Relaxed structures from a DFT study of B substituting for Si at the coincidence interface of tetragonal WSi2(110) with N-terminated TiN(111)

They can include metastable forms and reference structures, such as a clean host or a free molecule. Learned potentials proposed many of the starting structures, and made any amorphous part.

A periodic cell (BN36Si51Ti27W26), relaxed in r2SCAN with the first 30 atoms held:
141
Lattice="9.0291 0 0 4.4596 7.8509 0 0.211 0.8546 23.8092" pbc="T T T"
Ti 1.488 0.871 19.346
Ti 7.527 0.857 19.289
Ti 6.018 3.502 19.304
Ti 9.008 3.496 19.255
Ti 4.458 6.132 19.273
Ti 7.488 6.1 19.286
Ti 10.525 6.139 19.298
Ti 4.536 0.872 19.383
Ti 3.003 3.52 19.427
N 1.38 2.684 20.333
N 7.472 7.735 20.333
N 4.603 2.68 20.39
N 3.004 5.223 20.354
N 8.992 5.24 20.44
N 4.514 7.879 20.362
N 10.48 7.886 20.368
N 7.53 2.649 20.507
N 6.009 5.255 20.503
W 7.517 4.397 21.996
Si 5.136 3.008 22.128
Si 9.947 2.996 22.067
Si 9.708 5.662 22.109
Si 7.502 7.181 22.072
Si 7.518 1.8 22.158
Si 5.261 5.669 22.156
W 2.986 4.462 22.406
W 5.163 8.274 22.364
W 9.798 8.267 22.392
Si 12.005 7.001 22.517
Si 2.984 1.752 22.559
Si 8.374 4.164 0.617
W 8.411 1.569 0.742
Si 6.177 2.885 0.686
W 6.136 5.478 0.745
Si 1.641 0.246 0.826
Si 6.166 0.267 0.76
W 3.921 1.571 0.815
Si 10.654 2.894 0.753
Si 3.895 4.171 0.766
W 10.637 5.483 0.819
Si 3.883 6.806 0.798
Si 8.396 6.774 0.75
Si 2.792 0.919 3.045
Si 7.305 0.923 3.01
Si 5.025 2.219 3.049
Si 9.522 2.218 3.022
W 2.759 3.521 3.048
W 7.272 3.526 3.023
Si 5.023 4.84 3.013
Si 9.519 4.834 3.034
Si 7.244 6.128 3.019
Si 11.748 6.131 3.039
W 4.985 7.451 3.048
W 9.499 7.456 3.048
Si 6.153 0.25 5.303
Si 1.64 0.253 5.314
W 3.894 1.572 5.319
W 8.407 1.567 5.304
Si 1.636 2.878 5.318
Si 6.154 2.88 5.3
Si 3.864 4.173 5.313
Si 8.381 4.173 5.309
W 6.126 5.486 5.302
W 10.64 5.481 5.314
Si 3.862 6.799 5.316
Si 8.384 6.803 5.302
Si 2.771 0.909 7.62
Si 7.277 0.909 7.577
Si 5.013 2.213 7.616
Si 9.529 2.219 7.586
W 2.742 3.523 7.62
W 7.267 3.525 7.584
Si 4.988 4.833 7.575
Si 9.516 4.834 7.627
Si 11.749 6.133 7.615
Si 7.249 6.157 7.56
W 9.493 7.447 7.557
W 4.971 7.46 7.562
W 8.397 1.538 9.813
W 6.091 5.52 9.758
Si 10.616 8.084 9.817
W 3.92 1.524 9.86
Si 1.663 2.759 9.927
Si 6.15 2.873 9.878
Si 3.919 4.207 9.902
Si 8.27 4.265 9.863
W 10.598 5.506 9.887
Si 3.873 6.815 9.857
Si 8.354 6.815 9.863
Si 6.074 8.054 9.888
B 6.047 5.376 11.864
W 9.314 3.512 11.983
W 2.89 3.557 12.092
Si 8.153 1.157 12.167
Si 10.459 6.113 12.245
Si 4.353 0.915 12.258
N 10.302 7.799 12.972
N 4.478 2.492 13.209
N 7.655 2.539 13.203
N 6.025 5.26 13.21
N 9.136 5.264 13.175
N 11.905 5.348 13.163
N 1.545 2.569 13.322
N 7.6 7.946 13.294
N 4.38 7.963 13.298
Ti 4.458 4.337 14.291
Ti 7.574 4.316 14.251
Ti 6.026 7.099 14.26
Ti 6.032 1.807 14.441
Ti 12.07 6.947 14.425
Ti 2.965 1.781 14.466
Ti 9.137 1.789 14.528
Ti 10.555 4.341 14.514
Ti 8.948 6.957 14.473
N 6.026 3.514 15.545
N 4.494 6.126 15.549
N 4.546 0.881 15.639
N 7.525 0.882 15.613
N 9 3.534 15.648
N 7.484 6.11 15.563
N 1.546 0.845 15.66
N 3.054 3.519 15.661
N 10.522 6.137 15.654
Ti 6.018 5.246 16.738
Ti 7.52 2.634 16.831
Ti 8.996 5.248 16.815
Ti 1.535 2.619 16.872
Ti 4.523 2.631 16.854
Ti 2.989 5.256 16.859
Ti 4.461 7.874 16.857
Ti 7.493 7.876 16.852
Ti 10.521 7.86 16.875
N 7.488 4.38 18.043
N 5.991 6.971 18.029
N 3.029 1.761 18.101
N 6.029 1.767 18.065
N 9.034 1.764 18.059
N 4.517 4.374 18.052
N 10.523 4.377 18.06
N 8.992 6.982 18.056
N 12.009 6.986 18.095

A periodic cell (BN36Si51Ti27W26), relaxed in r2SCAN with the first 30 atoms held:
141
Lattice="9.0291 0 0 4.4596 7.8509 0 0.211 0.8546 23.8092" pbc="T T T"
Ti 1.488 0.871 19.346
Ti 7.527 0.857 19.289
Ti 6.018 3.502 19.304
Ti 9.008 3.496 19.255
Ti 4.458 6.132 19.273
Ti 7.488 6.1 19.286
Ti 10.525 6.139 19.298
Ti 4.536 0.872 19.383
Ti 3.003 3.52 19.427
N 1.38 2.684 20.333
N 7.472 7.735 20.333
N 4.603 2.68 20.39
N 3.004 5.223 20.354
N 8.992 5.24 20.44
N 4.514 7.879 20.362
N 10.48 7.886 20.368
N 7.53 2.649 20.507
N 6.009 5.255 20.503
W 7.517 4.397 21.996
Si 5.136 3.008 22.128
Si 9.947 2.996 22.067
Si 9.708 5.662 22.109
Si 7.502 7.181 22.072
Si 7.518 1.8 22.158
Si 5.261 5.669 22.156
W 2.986 4.462 22.406
W 5.163 8.274 22.364
W 9.798 8.267 22.392
Si 12.005 7.001 22.517
Si 2.984 1.752 22.559
Si 8.389 4.15 0.619
W 8.427 1.553 0.747
Si 6.193 2.87 0.689
W 6.151 5.463 0.745
Si 1.657 0.23 0.828
Si 6.181 0.253 0.762
W 3.936 1.557 0.816
Si 1.64 2.88 0.757
Si 3.91 4.156 0.766
W 10.653 5.469 0.822
Si 3.899 6.79 0.8
Si 8.412 6.76 0.752
Si 2.82 0.893 3.049
Si 7.334 0.898 3.019
Si 9.549 2.191 3.028
W 7.299 3.502 3.028
Si 5.05 4.813 3.013
Si 9.549 4.808 3.038
Si 7.274 6.103 3.019
Si 11.776 6.105 3.043
Si 5.053 2.193 3.052
W 2.785 3.495 3.053
W 5.014 7.424 3.053
W 9.528 7.432 3.051
Si 1.679 0.218 5.32
Si 6.197 0.216 5.312
W 3.936 1.533 5.325
W 8.448 1.53 5.313
Si 1.672 2.838 5.327
Si 6.196 2.842 5.307
Si 3.901 4.134 5.314
Si 8.424 4.134 5.316
W 6.168 5.45 5.306
W 10.681 5.447 5.32
Si 3.904 6.764 5.322
Si 8.431 6.769 5.3
Si 7.314 6.117 7.531
Si 2.825 0.868 7.621
Si 7.342 0.863 7.61
Si 5.067 2.163 7.618
Si 9.572 2.164 7.639
W 2.784 3.473 7.618
W 7.327 3.462 7.593
Si 5.043 4.788 7.56
Si 9.57 4.784 7.635
Si 11.797 6.084 7.616
W 5.018 7.425 7.577
W 9.551 7.4 7.579
W 6.146 5.46 9.661
Si 3.959 4.108 9.845
W 3.978 1.48 9.863
W 8.505 1.453 9.917
Si 6.239 2.787 9.898
Si 8.335 4.215 9.873
W 10.652 5.447 9.916
Si 3.917 6.756 9.858
Si 8.405 6.755 9.86
Si 6.183 7.997 9.884
Si 10.677 8.042 9.86
Si 1.736 2.74 10.005
Si 5.314 4.959 11.801
B 8.842 0.664 11.909
W 9.166 3.41 12.114
W 3.031 3.634 12.118
Si 4.358 0.886 12.285
Si 10.417 6.135 12.265
N 10.242 7.782 13.01
N 4.436 7.926 13.144
N 4.477 2.465 13.223
N 7.591 2.721 13.243
N 9.105 5.252 13.176
N 11.824 5.411 13.216
N 1.542 2.601 13.264
N 5.969 5.272 13.332
N 7.566 7.95 13.299
Ti 6.166 1.912 14.299
Ti 7.525 4.436 14.296
Ti 6.052 7.08 14.282
Ti 9.075 1.795 14.396
Ti 4.429 4.358 14.361
Ti 12.031 6.994 14.407
Ti 2.933 1.803 14.456
Ti 10.534 4.362 14.499
Ti 8.927 6.992 14.502
N 1.506 0.873 15.635
N 4.517 0.89 15.649
N 7.512 0.908 15.567
N 6.007 3.517 15.574
N 7.458 6.138 15.598
N 4.456 6.152 15.567
N 3.026 3.525 15.667
N 8.998 3.535 15.65
N 10.508 6.156 15.651
Ti 7.513 2.628 16.823
Ti 5.999 5.27 16.773
Ti 8.977 5.284 16.829
Ti 4.447 7.909 16.823
Ti 1.529 2.633 16.865
Ti 4.487 2.621 16.864
Ti 2.955 5.255 16.852
Ti 7.46 7.859 16.863
Ti 10.501 7.888 16.861
N 7.481 4.386 18.044
N 5.968 6.984 18.035
N 3.014 1.769 18.1
N 6.023 1.775 18.061
N 9.019 1.766 18.052
N 4.504 4.375 18.053
N 10.51 4.383 18.063
N 8.984 6.995 18.058
N 12.004 7.002 18.081

A periodic cell (BN36Si51Ti27W26), relaxed in r2SCAN with the first 30 atoms held:
141
Lattice="9.0291 0 0 4.4596 7.8509 0 0.211 0.8546 23.8092" pbc="T T T"
Ti 1.488 0.871 19.346
Ti 7.527 0.857 19.289
Ti 6.018 3.502 19.304
Ti 9.008 3.496 19.255
Ti 4.458 6.132 19.273
Ti 7.488 6.1 19.286
Ti 10.525 6.139 19.298
Ti 4.536 0.872 19.383
Ti 3.003 3.52 19.427
N 1.38 2.684 20.333
N 7.472 7.735 20.333
N 4.603 2.68 20.39
N 3.004 5.223 20.354
N 8.992 5.24 20.44
N 4.514 7.879 20.362
N 10.48 7.886 20.368
N 7.53 2.649 20.507
N 6.009 5.255 20.503
W 7.517 4.397 21.996
Si 5.136 3.008 22.128
Si 9.947 2.996 22.067
Si 9.708 5.662 22.109
Si 7.502 7.181 22.072
Si 7.518 1.8 22.158
Si 5.261 5.669 22.156
W 2.986 4.462 22.406
W 5.163 8.274 22.364
W 9.798 8.267 22.392
Si 12.005 7.001 22.517
Si 2.984 1.752 22.559
Si 8.365 4.156 0.615
W 8.401 1.561 0.744
Si 6.167 2.877 0.687
W 6.126 5.47 0.744
Si 8.388 6.767 0.748
Si 1.632 0.239 0.825
Si 6.158 0.259 0.762
W 3.912 1.564 0.818
Si 10.644 2.885 0.752
Si 3.885 4.163 0.767
W 10.626 5.475 0.817
Si 3.874 6.799 0.798
Si 2.773 0.905 3.043
Si 7.288 0.909 3.014
Si 9.503 2.202 3.027
W 2.738 3.506 3.048
W 7.253 3.513 3.024
Si 5.003 4.825 3.009
Si 9.501 4.819 3.032
Si 7.228 6.115 3.017
Si 11.729 6.116 3.039
W 4.968 7.435 3.049
W 9.482 7.442 3.048
Si 5.007 2.204 3.054
Si 1.614 0.235 5.315
Si 6.13 0.231 5.31
W 3.869 1.549 5.318
W 8.38 1.549 5.308
Si 1.605 2.853 5.321
Si 6.13 2.858 5.305
Si 3.832 4.152 5.307
Si 8.355 4.151 5.312
W 6.101 5.465 5.296
W 10.611 5.462 5.315
Si 3.833 6.781 5.314
Si 8.361 6.785 5.295
Si 4.954 4.807 7.545
Si 7.226 6.138 7.523
W 4.923 7.444 7.55
Si 2.729 0.882 7.638
Si 7.245 0.879 7.616
Si 4.973 2.181 7.592
Si 9.485 2.185 7.622
W 2.7 3.488 7.61
W 7.239 3.479 7.598
Si 9.481 4.802 7.633
Si 11.708 6.103 7.611
W 9.456 7.423 7.569
W 6.056 5.476 9.639
Si 3.861 4.137 9.837
Si 3.826 6.782 9.836
W 3.808 1.469 9.9
W 8.337 1.49 9.883
Si 6.095 2.813 9.878
Si 8.23 4.232 9.903
W 10.589 5.462 9.904
Si 8.316 6.755 9.865
Si 6.016 8.01 9.891
Si 10.53 8.056 9.881
Si 1.589 2.753 9.976
Si 5.326 4.88 11.791
B 3.394 0.682 11.9
W 9.297 3.505 12.044
W 3.067 3.534 12.127
Si 7.799 0.934 12.289
Si 10.597 6.13 12.264
N 10.794 7.793 12.999
N 9.199 5.315 13.147
N 7.574 7.939 13.11
N 7.647 2.525 13.187
N 1.538 2.589 13.304
N 4.517 2.666 13.326
N 5.995 5.24 13.315
N 2.908 5.319 13.259
N 4.428 7.95 13.32
Ti 7.591 4.362 14.224
Ti 3.01 1.805 14.348
Ti 5.948 1.876 14.33
Ti 5.976 7.055 14.273
Ti 8.988 6.984 14.396
Ti 9.138 1.78 14.507
Ti 10.562 4.347 14.501
Ti 4.488 4.389 14.464
Ti 12.094 6.974 14.471
N 7.525 6.134 15.533
N 1.572 0.864 15.633
N 4.557 0.894 15.58
N 7.546 0.893 15.632
N 6.051 3.513 15.589
N 9.009 3.539 15.634
N 4.533 6.148 15.624
N 3.041 3.508 15.685
N 10.517 6.15 15.65
Ti 7.532 2.637 16.827
Ti 6.053 5.274 16.763
Ti 9.009 5.262 16.805
Ti 7.517 7.892 16.812
Ti 1.546 2.629 16.868
Ti 4.515 2.608 16.865
Ti 2.993 5.279 16.878
Ti 4.489 7.854 16.877
Ti 10.539 7.878 16.866
N 7.506 4.379 18.046
N 6.015 6.982 18.036
N 8.998 6.994 18.042
N 3.032 1.76 18.098
N 6.031 1.772 18.062
N 9.036 1.768 18.054
N 4.525 4.378 18.053
N 10.522 4.378 18.061
N 12.013 6.995 18.098

A periodic cell (BN36Si51Ti27W26), relaxed in r2SCAN with the first 30 atoms held:
141
Lattice="9.0291 0 0 4.4596 7.8509 0 0.211 0.8546 23.8092" pbc="T T T"
Ti 1.488 0.871 19.346
Ti 7.527 0.857 19.289
Ti 6.018 3.502 19.304
Ti 9.008 3.496 19.255
Ti 4.458 6.132 19.273
Ti 7.488 6.1 19.286
Ti 10.525 6.139 19.298
Ti 4.536 0.872 19.383
Ti 3.003 3.52 19.427
N 1.38 2.684 20.333
N 7.472 7.735 20.333
N 4.603 2.68 20.39
N 3.004 5.223 20.354
N 8.992 5.24 20.44
N 4.514 7.879 20.362
N 10.48 7.886 20.368
N 7.53 2.649 20.507
N 6.009 5.255 20.503
W 7.517 4.397 21.996
Si 5.136 3.008 22.128
Si 9.947 2.996 22.067
Si 9.708 5.662 22.109
Si 7.502 7.181 22.072
Si 7.518 1.8 22.158
Si 5.261 5.669 22.156
W 2.986 4.462 22.406
W 5.163 8.274 22.364
W 9.798 8.267 22.392
Si 12.005 7.001 22.517
Si 2.984 1.752 22.559
Si 8.398 4.151 0.618
W 8.437 1.555 0.744
Si 6.203 2.872 0.685
W 6.16 5.464 0.741
Si 1.666 0.231 0.826
Si 6.191 0.254 0.758
W 3.945 1.559 0.812
Si 1.649 2.881 0.756
Si 3.92 4.157 0.762
W 10.661 5.47 0.821
Si 3.907 6.791 0.798
Si 8.42 6.761 0.75
Si 2.838 0.898 3.045
Si 7.349 0.901 3.011
Si 5.07 2.197 3.048
Si 9.567 2.196 3.023
W 2.803 3.499 3.047
W 7.317 3.505 3.024
Si 5.067 4.817 3.008
Si 9.564 4.811 3.038
Si 7.29 6.106 3.016
Si 11.791 6.107 3.043
W 5.03 7.428 3.049
W 9.543 7.435 3.046
Si 1.707 0.224 5.309
Si 6.217 0.218 5.303
W 3.961 1.542 5.316
W 8.47 1.537 5.304
Si 1.698 2.85 5.319
Si 6.219 2.85 5.299
Si 3.928 4.144 5.308
Si 8.449 4.143 5.323
W 6.192 5.453 5.296
W 10.703 5.452 5.312
Si 3.925 6.768 5.314
Si 8.452 6.772 5.299
Si 7.346 6.119 7.528
Si 2.854 0.868 7.624
Si 7.358 0.865 7.576
Si 5.097 2.174 7.617
Si 9.619 2.175 7.583
W 2.82 3.482 7.604
W 7.377 3.476 7.613
Si 5.085 4.796 7.564
Si 11.817 6.091 7.599
W 5.049 7.422 7.554
W 9.571 7.41 7.561
Si 9.571 4.785 7.699
W 6.227 5.432 9.67
W 8.493 1.518 9.796
Si 3.973 4.136 9.839
B 8.29 4.065 9.773
Si 3.962 6.773 9.831
Si 10.695 8.053 9.832
W 3.997 1.495 9.855
Si 1.735 2.742 9.94
Si 6.292 2.849 9.878
W 10.693 5.471 9.889
Si 8.44 6.691 9.863
Si 6.185 7.997 9.875
W 9.28 3.592 11.847
Si 5.34 4.909 11.787
Si 8.18 1.193 12.148
W 3.012 3.617 12.099
Si 10.432 6.119 12.238
Si 4.342 0.873 12.255
N 10.258 7.784 12.982
N 4.462 2.444 13.227
N 1.475 2.638 13.239
N 7.629 2.565 13.161
N 9.099 5.26 13.155
N 11.834 5.4 13.214
N 5.965 5.245 13.329
N 7.554 7.94 13.283
N 13.385 7.972 13.29
Ti 7.527 4.33 14.246
Ti 5.996 7.079 14.252
Ti 2.905 1.796 14.408
Ti 5.994 1.81 14.433
Ti 4.415 4.344 14.355
Ti 12.038 6.973 14.436
Ti 9.099 1.806 14.529
Ti 10.521 4.359 14.5
Ti 8.915 6.964 14.482
N 1.522 0.854 15.64
N 4.511 0.885 15.634
N 7.495 0.894 15.61
N 5.997 3.503 15.569
N 8.971 3.546 15.637
N 4.456 6.137 15.574
N 7.452 6.113 15.57
N 3.012 3.514 15.656
N 10.487 6.144 15.654
Ti 7.505 2.632 16.834
Ti 8.966 5.249 16.814
Ti 6.001 5.25 16.758
Ti 7.465 7.884 16.841
Ti 1.512 2.633 16.857
Ti 4.486 2.623 16.852
Ti 2.953 5.259 16.864
Ti 4.439 7.89 16.854
Ti 10.504 7.865 16.872
N 7.473 4.382 18.047
N 5.978 6.974 18.03
N 3.012 1.762 18.098
N 6.014 1.77 18.063
N 9.02 1.765 18.061
N 4.498 4.373 18.054
N 10.507 4.381 18.063
N 8.976 6.988 18.051
N 11.999 6.99 18.095

A periodic cell (BN36Si51Ti27W26), relaxed in r2SCAN with the first 30 atoms held:
141
Lattice="9.0291 0 0 4.4596 7.8509 0 0.211 0.8546 23.8092" pbc="T T T"
Ti 1.488 0.871 19.346
Ti 7.527 0.857 19.289
Ti 6.018 3.502 19.304
Ti 9.008 3.496 19.255
Ti 4.458 6.132 19.273
Ti 7.488 6.1 19.286
Ti 10.525 6.139 19.298
Ti 4.536 0.872 19.383
Ti 3.003 3.52 19.427
N 1.38 2.684 20.333
N 7.472 7.735 20.333
N 4.603 2.68 20.39
N 3.004 5.223 20.354
N 8.992 5.24 20.44
N 4.514 7.879 20.362
N 10.48 7.886 20.368
N 7.53 2.649 20.507
N 6.009 5.255 20.503
W 7.517 4.397 21.996
Si 5.136 3.008 22.128
Si 9.947 2.996 22.067
Si 9.708 5.662 22.109
Si 7.502 7.181 22.072
Si 7.518 1.8 22.158
Si 5.261 5.669 22.156
W 2.986 4.462 22.406
W 5.163 8.274 22.364
W 9.798 8.267 22.392
Si 12.005 7.001 22.517
Si 2.984 1.752 22.559
Si 8.382 4.178 0.613
W 8.419 1.583 0.731
Si 6.186 2.9 0.677
Si 10.66 2.907 0.749
W 6.144 5.494 0.734
Si 8.404 6.787 0.746
Si 1.648 0.26 0.82
Si 6.175 0.282 0.751
W 3.929 1.587 0.805
Si 3.905 4.185 0.757
W 10.644 5.496 0.814
Si 3.889 6.819 0.793
Si 2.806 0.945 3.034
Si 7.319 0.949 3.002
Si 5.042 2.247 3.036
Si 9.536 2.243 3.009
W 2.773 3.548 3.031
W 7.287 3.553 3.009
Si 5.037 4.866 2.999
Si 9.533 4.859 3.027
Si 7.262 6.156 3.007
Si 11.763 6.157 3.03
W 5 7.476 3.035
W 9.516 7.483 3.031
Si 1.665 0.295 5.297
Si 6.175 0.291 5.293
W 3.922 1.601 5.289
W 8.43 1.608 5.289
Si 1.65 2.916 5.29
Si 6.177 2.918 5.288
Si 3.883 4.212 5.301
Si 8.407 4.212 5.306
W 6.152 5.526 5.277
W 10.654 5.532 5.291
Si 3.882 6.838 5.294
Si 8.41 6.844 5.284
W 2.786 3.584 7.506
Si 5.014 4.879 7.53
Si 7.29 6.208 7.507
W 4.992 7.527 7.535
Si 2.79 0.987 7.599
Si 7.313 0.958 7.572
Si 5.022 2.266 7.597
Si 9.581 2.278 7.593
W 7.306 3.549 7.579
Si 9.564 4.855 7.648
Si 11.772 6.186 7.587
W 9.514 7.505 7.556
W 6.104 5.547 9.631
Si 6.176 2.914 9.844
Si 3.823 4.224 9.776
Si 3.899 6.872 9.831
Si 6.133 8.093 9.781
Si 10.636 8.127 9.812
W 3.886 1.595 9.871
W 8.477 1.621 9.854
Si 8.319 4.345 9.857
W 10.632 5.587 9.873
Si 8.363 6.856 9.851
B 1.713 2.268 10.446
Si 5.306 4.903 11.753
W 9.396 3.415 11.876
W 2.998 3.528 12.039
Si 8.064 1.124 12.191
Si 4.353 0.882 12.264
Si 10.458 6.075 12.252
N 10.304 7.782 12.963
N 7.64 2.532 13.201
N 9.144 5.21 13.169
N 11.864 5.339 13.212
N 4.481 2.427 13.251
N 5.966 5.205 13.297
N 7.587 7.916 13.284
N 13.38 7.937 13.29
N 1.54 2.584 13.358
Ti 7.532 4.321 14.241
Ti 6.016 7.042 14.247
Ti 4.438 4.307 14.37
Ti 12.066 6.93 14.449
Ti 2.946 1.751 14.456
Ti 6.017 1.789 14.459
Ti 9.119 1.771 14.524
Ti 10.539 4.319 14.499
Ti 8.935 6.928 14.468
N 4.533 0.856 15.648
N 7.514 0.864 15.624
N 6.017 3.485 15.576
N 8.99 3.517 15.643
N 4.478 6.112 15.575
N 7.468 6.09 15.558
N 1.532 0.829 15.655
N 3.029 3.491 15.673
N 10.507 6.117 15.655
Ti 6.012 5.232 16.749
Ti 7.517 2.617 16.838
Ti 8.978 5.238 16.816
Ti 7.482 7.853 16.844
Ti 1.533 2.614 16.876
Ti 4.504 2.611 16.868
Ti 2.972 5.244 16.877
Ti 10.515 7.849 16.883
Ti 4.454 7.867 16.86
N 7.483 4.373 18.047
N 5.987 6.963 18.033
N 3.023 1.748 18.105
N 6.024 1.76 18.069
N 9.026 1.754 18.062
N 4.508 4.363 18.058
N 10.514 4.369 18.066
N 8.985 6.975 18.055
N 12.006 6.982 18.099

A periodic cell (BN36Si51Ti27W26), relaxed in r2SCAN with the first 30 atoms held:
141
Lattice="9.0291 0 0 4.4596 7.8509 0 0.211 0.8546 23.8092" pbc="T T T"
Ti 1.488 0.871 19.346
Ti 7.527 0.857 19.289
Ti 6.018 3.502 19.304
Ti 9.008 3.496 19.255
Ti 4.458 6.132 19.273
Ti 7.488 6.1 19.286
Ti 10.525 6.139 19.298
Ti 4.536 0.872 19.383
Ti 3.003 3.52 19.427
N 1.38 2.684 20.333
N 7.472 7.735 20.333
N 4.603 2.68 20.39
N 3.004 5.223 20.354
N 8.992 5.24 20.44
N 4.514 7.879 20.362
N 10.48 7.886 20.368
N 7.53 2.649 20.507
N 6.009 5.255 20.503
W 7.517 4.397 21.996
Si 5.136 3.008 22.128
Si 9.947 2.996 22.067
Si 9.708 5.662 22.109
Si 7.502 7.181 22.072
Si 7.518 1.8 22.158
Si 5.261 5.669 22.156
W 2.986 4.462 22.406
W 5.163 8.274 22.364
W 9.798 8.267 22.392
Si 12.005 7.001 22.517
Si 2.984 1.752 22.559
Si 8.383 4.166 0.614
W 8.421 1.571 0.736
Si 6.186 2.887 0.679
W 6.145 5.481 0.736
Si 8.405 6.776 0.747
Si 1.65 0.248 0.822
Si 6.176 0.27 0.754
W 3.93 1.574 0.808
Si 10.662 2.895 0.75
Si 3.905 4.173 0.76
W 10.645 5.485 0.815
Si 3.891 6.808 0.795
Si 2.807 0.923 3.038
Si 7.321 0.927 3.004
Si 5.04 2.223 3.043
Si 9.539 2.222 3.015
W 2.773 3.526 3.038
W 7.288 3.532 3.012
Si 5.037 4.843 3.001
Si 9.536 4.838 3.029
Si 7.262 6.134 3.008
Si 11.764 6.135 3.034
W 5.002 7.455 3.039
W 9.516 7.46 3.036
Si 1.665 0.263 5.311
Si 6.176 0.257 5.297
W 3.918 1.577 5.3
W 8.43 1.572 5.287
Si 1.658 2.882 5.309
Si 6.176 2.885 5.286
Si 3.883 4.178 5.303
Si 8.409 4.181 5.298
W 6.148 5.495 5.279
W 10.665 5.491 5.303
Si 3.885 6.807 5.301
Si 8.411 6.815 5.284
Si 5.019 4.848 7.538
Si 7.301 6.161 7.498
W 9.517 7.457 7.549
Si 2.78 0.911 7.649
Si 7.305 0.915 7.567
Si 5.037 2.217 7.592
Si 9.551 2.241 7.582
W 2.766 3.523 7.591
W 7.301 3.525 7.553
Si 9.552 4.841 7.636
Si 11.777 6.144 7.624
W 5.005 7.493 7.556
B 6.133 8.035 9.542
W 6.116 5.568 9.62
W 3.963 1.539 9.844
W 8.429 1.557 9.793
Si 6.188 2.876 9.819
Si 3.893 4.215 9.817
Si 10.651 8.069 9.825
Si 8.297 4.318 9.851
W 10.629 5.513 9.891
Si 3.983 6.892 9.885
Si 8.281 6.87 9.867
Si 1.708 2.577 9.977
Si 5.308 5 11.761
W 9.356 3.487 11.965
Si 8.183 1.155 12.147
W 3.041 3.596 12.091
Si 10.443 6.111 12.248
Si 4.346 0.877 12.251
N 10.272 7.782 12.982
N 4.488 2.438 13.233
N 7.65 2.534 13.186
N 9.131 5.238 13.175
N 11.858 5.385 13.22
N 1.553 2.589 13.306
N 5.985 5.232 13.308
N 7.578 7.928 13.291
N 4.377 7.95 13.295
Ti 7.541 4.319 14.22
Ti 6.027 7.07 14.243
Ti 2.948 1.777 14.449
Ti 6.026 1.796 14.432
Ti 4.447 4.327 14.358
Ti 12.062 6.954 14.447
Ti 9.128 1.787 14.529
Ti 10.55 4.342 14.507
Ti 8.939 6.946 14.48
N 4.537 0.869 15.641
N 7.517 0.879 15.618
N 6.02 3.493 15.567
N 8.993 3.532 15.637
N 4.476 6.125 15.576
N 7.47 6.1 15.567
N 1.54 0.838 15.654
N 3.039 3.506 15.671
N 10.508 6.13 15.661
Ti 7.519 2.623 16.834
Ti 6.015 5.242 16.757
Ti 8.98 5.241 16.817
Ti 1.536 2.62 16.876
Ti 4.508 2.615 16.863
Ti 2.967 5.246 16.869
Ti 4.457 7.877 16.859
Ti 7.484 7.869 16.852
Ti 10.517 7.858 16.878
N 7.482 4.377 18.047
N 5.988 6.967 18.032
N 3.023 1.755 18.104
N 6.025 1.764 18.067
N 9.028 1.76 18.061
N 4.51 4.368 18.056
N 10.515 4.374 18.066
N 8.986 6.979 18.055
N 12.008 6.985 18.096
